Relaxed surfaces of Y5Si4 (P21/c)

Miller indices refer to the conventional cell with roughly a = 14.7 Å, b = 7.7 Å, c = 7.5 Å, beta = 94.3°. A slab's termination, or an adsorbate's site, needn't be the most stable one. Unless it was free, the lattice is the bulk crystal's, which may come from another functional.

A (100) slab with N added as an adsorbate (1 N, 16 Si and 20 Y atoms), relaxed in RPBE with the first 24 atoms held:
37
Lattice="7.5697 0 0 0 7.7338 0 0 0 28.762" pbc="T T F"
Si 7.043 0.001 6.52
Si 3.259 3.866 6.52
Y 4.62 1.415 7.339
Y 0.835 2.452 7.339
Y 5.652 5.29 7.384
Y 1.867 6.311 7.384
Y 7.005 0.039 9.419
Y 3.22 3.828 9.419
Si 0.343 4.722 9.414
Si 4.128 6.879 9.414
Si 2.349 0.934 9.476
Si 6.134 2.933 9.476
Y 5.701 5.255 11.334
Y 1.916 6.346 11.334
Y 4.558 1.426 11.625
Y 0.773 2.441 11.625
Si 3.213 4.075 12.527
Si 6.998 7.526 12.527
Si 1.571 0.208 13.735
Si 5.356 3.659 13.735
Y 0.226 5.293 14.636
Y 4.011 6.308 14.636
Y 6.653 1.388 14.928
Y 2.868 2.479 14.928
Si 2.43 4.829 16.739
Si 6.154 6.761 16.715
Si 4.419 0.786 16.761
Si 0.681 3.079 16.766
Y 1.47 0.013 16.996
Y 5.37 3.845 16.983
Y 4.029 6.409 18.902
Y 2.847 2.578 19.207
Y 0.319 5.177 19.222
Y 7.134 1.892 19.711
Si 5.234 4.056 19.825
Si 1.694 7.664 19.829
N 1.044 3.343 20.037

A (100) slab with N added as an adsorbate (1 N, 16 Si and 20 Y atoms), relaxed in RPBE with the first 24 atoms held:
37
Lattice="7.5697 0 0 0 7.7338 0 0 0 28.762" pbc="T T F"
Si 7.043 0.001 6.52
Si 3.259 3.866 6.52
Y 4.62 1.415 7.339
Y 0.835 2.452 7.339
Y 5.652 5.29 7.384
Y 1.867 6.311 7.384
Y 7.005 0.039 9.419
Y 3.22 3.828 9.419
Si 0.343 4.722 9.414
Si 4.128 6.879 9.414
Si 2.349 0.934 9.476
Si 6.134 2.933 9.476
Y 5.701 5.255 11.334
Y 1.916 6.346 11.334
Y 4.558 1.426 11.625
Y 0.773 2.441 11.625
Si 3.213 4.075 12.527
Si 6.998 7.526 12.527
Si 1.571 0.208 13.735
Si 5.356 3.659 13.735
Y 0.226 5.293 14.636
Y 4.011 6.308 14.636
Y 6.653 1.388 14.928
Y 2.868 2.479 14.928
Si 2.36 4.846 16.662
Si 4.454 0.862 16.84
Si 0.656 3.013 16.839
Si 6.242 6.783 16.808
Y 1.615 7.678 16.82
Y 5.286 3.917 16.984
Y 6.792 1.296 18.834
Y 2.938 2.38 18.898
Y 0.285 5.302 18.891
Y 3.983 6.388 19.014
N 4.117 4.232 19.115
Si 1.528 7.697 19.818
Si 5.589 3.658 19.943

A (100) slab (16 Si and 20 Y atoms), relaxed in RPBE with the first 24 atoms held:
36
Lattice="7.5697 0 0 0 7.7338 0 0 0 28.762" pbc="T T F"
Si 7.043 0.001 6.52
Si 3.259 3.866 6.52
Y 4.62 1.415 7.339
Y 0.835 2.452 7.339
Y 5.652 5.29 7.384
Y 1.867 6.311 7.384
Y 7.005 0.039 9.419
Y 3.22 3.828 9.419
Si 0.343 4.722 9.414
Si 4.128 6.879 9.414
Si 2.349 0.934 9.476
Si 6.134 2.933 9.476
Y 5.701 5.255 11.334
Y 1.916 6.346 11.334
Y 4.558 1.426 11.625
Y 0.773 2.441 11.625
Si 3.213 4.075 12.527
Si 6.998 7.526 12.527
Si 1.571 0.208 13.735
Si 5.356 3.659 13.735
Y 0.226 5.293 14.636
Y 4.011 6.308 14.636
Y 6.653 1.388 14.928
Y 2.868 2.479 14.928
Si 4.439 0.855 16.846
Si 0.654 3.012 16.846
Y 5.346 3.907 16.845
Si 2.434 4.801 16.785
Si 6.219 6.799 16.785
Y 1.562 7.693 16.843
Y 6.7 1.421 18.874
Y 2.914 2.442 18.876
Y 0.163 5.278 18.923
Y 3.95 6.32 18.925
Si 5.311 3.865 19.746
Si 1.522 7.733 19.745
